Relaxed structures from a DFT study of the reaction Cl* + H* → HCl(g) (recombinative desorption) at neighbouring atoms of two dimers in one row (Ge-Cl and Ge-H) on otherwise clean Ge(001)-2×1

They can include metastable forms and reference structures, such as a clean host or a free molecule. Learned potentials proposed many of the starting structures, and made any amorphous part.

A slab (ClGe112H35), relaxed in r2SCAN+rVV10 with the first 64 atoms held:
148
Lattice="16.001 0 0 0 16.001 0 0 0 25" pbc="T T F"
H 2 0.829 6
H 6 0.829 6
H 10.001 0.829 6
H 14.001 0.829 6
H 2 3.171 6
H 6 3.171 6
H 10.001 3.171 6
H 14.001 3.171 6
H 2 4.829 6
H 6 4.829 6
H 10.001 4.829 6
H 14.001 4.829 6
H 2 7.171 6
H 6 7.171 6
H 10.001 7.171 6
H 14.001 7.171 6
H 2 8.83 6
H 6 8.83 6
H 10.001 8.83 6
H 14.001 8.83 6
H 2 11.172 6
H 6 11.172 6
H 10.001 11.172 6
H 14.001 11.172 6
H 2 12.83 6
H 6 12.83 6
H 10.001 12.83 6
H 14.001 12.83 6
H 2 15.172 6
H 6 15.172 6
H 10.001 15.172 6
H 14.001 15.172 6
Ge 2 2 7
Ge 6 2 7
Ge 10.001 2 7
Ge 14.001 2 7
Ge 2 6 7
Ge 6 6 7
Ge 10.001 6 7
Ge 14.001 6 7
Ge 2 10.001 7
Ge 6 10.001 7
Ge 10.001 10.001 7
Ge 14.001 10.001 7
Ge 2 14.001 7
Ge 6 14.001 7
Ge 10.001 14.001 7
Ge 14.001 14.001 7
Ge 0 2 8.414
Ge 4 2 8.414
Ge 8.001 2 8.414
Ge 12.001 2 8.414
Ge 0 6 8.414
Ge 4 6 8.414
Ge 8.001 6 8.414
Ge 12.001 6 8.414
Ge 0 10.001 8.414
Ge 4 10.001 8.414
Ge 8.001 10.001 8.414
Ge 12.001 10.001 8.414
Ge 0 14.001 8.414
Ge 4 14.001 8.414
Ge 8.001 14.001 8.414
Ge 12.001 14.001 8.414
Ge 4.059 0.001 9.822
Ge 7.988 0.004 9.823
Ge 12.058 0.001 9.827
Ge 15.981 0 9.828
Ge 4.018 4 9.827
Ge 7.943 3.999 9.826
Ge 12.014 3.996 9.822
Ge 15.943 3.999 9.82
Ge 4.061 7.999 9.823
Ge 7.981 7.999 9.819
Ge 12.048 8 9.824
Ge 15.984 8.001 9.826
Ge 4.015 12.001 9.825
Ge 7.953 12 9.822
Ge 12.021 12.002 9.819
Ge 15.941 12.002 9.823
Ge 2.029 0 11.144
Ge 1.971 3.999 11.144
Ge 9.976 4.001 11.149
Ge 2.03 8.001 11.145
Ge 10.015 8.004 11.144
Ge 1.969 12.002 11.146
Ge 9.986 11.998 11.142
Ge 10.026 0 11.151
Ge 6.028 0.007 11.322
Ge 5.976 4.004 11.334
Ge 13.975 3.991 11.32
Ge 6.028 7.993 11.328
Ge 14.018 8.006 11.324
Ge 5.981 11.999 11.319
Ge 13.976 12.01 11.327
Ge 14.023 15.994 11.338
Ge 2 2 12.534
Ge 10 2.002 12.548
Ge 2.001 6 12.533
Ge 9.967 5.999 12.517
Ge 2.001 10.001 12.536
Ge 10.004 10.001 12.51
Ge 2 14.003 12.535
Ge 10.037 14.002 12.514
Ge 5.999 2.001 12.793
Ge 14.004 1.999 12.793
Ge 6.012 5.998 12.803
Ge 14.021 5.995 12.768
Ge 5.993 10.003 12.778
Ge 14.006 10.006 12.783
Ge 5.987 14.003 12.772
Ge 13.983 14 12.81
Ge 3.912 1.873 14.129
Ge 11.921 1.854 14.144
Ge 0.09 2.127 14.13
Ge 8.08 2.148 14.146
Ge 0.09 5.869 14.131
Ge 8.114 5.878 14.121
Ge 11.913 6.014 14.062
Ge 3.916 6.132 14.126
Ge 3.915 9.87 14.13
Ge 8.109 10.024 14.059
Ge 11.891 10.009 14.066
Ge 0.086 10.13 14.13
Ge 0.083 13.869 14.128
Ge 8.098 13.978 14.064
Ge 3.913 14.133 14.131
Ge 11.876 14.089 14.125
Ge 9.04 0.051 14.939
Ge 10.962 3.948 14.947
Ge 3.015 4.005 14.915
Ge 0.99 8.001 14.913
Ge 3.018 12 14.915
Ge 0.987 15.996 14.917
Ge 8.743 7.973 15.253
Ge 11.244 8.007 15.321
Ge 8.79 11.999 15.34
Ge 11.283 12.026 15.321
Ge 3.379 0.004 15.746
Ge 0.624 3.997 15.745
Ge 3.384 7.999 15.747
Ge 0.627 12.001 15.742
Ge 11.421 15.972 15.742
Ge 8.577 4.021 15.763
H 11.751 7.983 16.771
H 8.218 12.017 16.765
H 11.783 11.988 16.775
Cl 8.05 8.036 17.333

A slab (ClGe112H33), relaxed in r2SCAN+rVV10 with the first 64 atoms held:
146
Lattice="16.001 0 0 0 16.001 0 0 0 25" pbc="T T F"
H 2 0.829 6
H 6 0.829 6
H 10.001 0.829 6
H 14.001 0.829 6
H 2 3.171 6
H 6 3.171 6
H 10.001 3.171 6
H 14.001 3.171 6
H 2 4.829 6
H 6 4.829 6
H 10.001 4.829 6
H 14.001 4.829 6
H 2 7.171 6
H 6 7.171 6
H 10.001 7.171 6
H 14.001 7.171 6
H 2 8.83 6
H 6 8.83 6
H 10.001 8.83 6
H 14.001 8.83 6
H 2 11.172 6
H 6 11.172 6
H 10.001 11.172 6
H 14.001 11.172 6
H 2 12.83 6
H 6 12.83 6
H 10.001 12.83 6
H 14.001 12.83 6
H 2 15.172 6
H 6 15.172 6
H 10.001 15.172 6
H 14.001 15.172 6
Ge 2 2 7
Ge 6 2 7
Ge 10.001 2 7
Ge 14.001 2 7
Ge 2 6 7
Ge 6 6 7
Ge 10.001 6 7
Ge 14.001 6 7
Ge 2 10.001 7
Ge 6 10.001 7
Ge 10.001 10.001 7
Ge 14.001 10.001 7
Ge 2 14.001 7
Ge 6 14.001 7
Ge 10.001 14.001 7
Ge 14.001 14.001 7
Ge 0 2 8.414
Ge 4 2 8.414
Ge 8.001 2 8.414
Ge 12.001 2 8.414
Ge 0 6 8.414
Ge 4 6 8.414
Ge 8.001 6 8.414
Ge 12.001 6 8.414
Ge 0 10.001 8.414
Ge 4 10.001 8.414
Ge 8.001 10.001 8.414
Ge 12.001 10.001 8.414
Ge 0 14.001 8.414
Ge 4 14.001 8.414
Ge 8.001 14.001 8.414
Ge 12.001 14.001 8.414
Ge 4.055 0.002 9.818
Ge 7.982 -0.001 9.822
Ge 12.063 -0.001 9.822
Ge 15.988 0.002 9.821
Ge 4.015 4.001 9.828
Ge 7.941 4 9.83
Ge 12.011 3.996 9.826
Ge 15.936 4.001 9.825
Ge 4.063 7.998 9.822
Ge 7.99 8.004 9.832
Ge 12.061 8.001 9.826
Ge 15.99 7.999 9.825
Ge 4.012 12 9.823
Ge 7.942 12 9.822
Ge 12.023 12.002 9.818
Ge 15.94 12 9.822
Ge 2.029 0.003 11.143
Ge 10.029 0.006 11.14
Ge 1.966 4.003 11.146
Ge 2.035 7.998 11.145
Ge 1.969 11.997 11.146
Ge 9.982 11.982 11.134
Ge 9.973 4.006 11.155
Ge 10.038 7.987 11.161
Ge 6.019 0.015 11.318
Ge 14.032 0.01 11.324
Ge 5.972 4.014 11.336
Ge 13.967 4.006 11.329
Ge 6.024 7.989 11.329
Ge 14.032 7.99 11.324
Ge 5.973 11.994 11.322
Ge 13.974 11.996 11.327
Ge 1.997 2.001 12.534
Ge 10.003 1.992 12.542
Ge 1.999 6.001 12.541
Ge 1.997 9.998 12.537
Ge 9.975 10.008 12.537
Ge 1.997 14.002 12.528
Ge 9.998 13.988 12.502
Ge 9.972 5.99 12.552
Ge 5.99 2.007 12.789
Ge 13.997 2.006 12.79
Ge 6.015 6.003 12.816
Ge 13.979 5.999 12.799
Ge 5.976 9.994 12.779
Ge 14.001 9.99 12.78
Ge 5.958 14.009 12.759
Ge 14.015 14.008 12.773
Ge 3.906 1.88 14.129
Ge 11.912 1.897 14.135
Ge 0.082 2.135 14.129
Ge 8.071 2.178 14.133
Ge 0.074 5.871 14.125
Ge 8.112 5.921 14.136
Ge 3.916 6.138 14.135
Ge 11.892 6.15 14.14
Ge 11.917 9.802 14.114
Ge 3.907 9.863 14.138
Ge 8.073 9.954 14.08
Ge 0.081 10.121 14.124
Ge 0.088 13.875 14.124
Ge 8.058 14.007 14.057
Ge 3.898 14.135 14.132
Ge 11.92 14.162 14.089
Ge 0.982 0.006 14.913
Ge 9.008 0.079 14.931
Ge 3.01 4.012 14.918
Ge 10.985 4.024 14.913
Ge 0.982 7.994 14.917
Ge 3.008 11.996 14.911
Ge 11.202 11.983 14.885
Ge 8.843 7.966 15.314
Ge 8.731 11.989 15.271
Ge 3.373 0.008 15.746
Ge 11.403 0.008 15.739
Ge 0.617 4.005 15.743
Ge 8.604 4.039 15.742
Ge 0.615 11.997 15.734
Ge 3.374 7.998 15.76
Ge 11.382 7.993 15.799
H 8.399 12.034 16.769
Cl 7.824 8.025 17.272
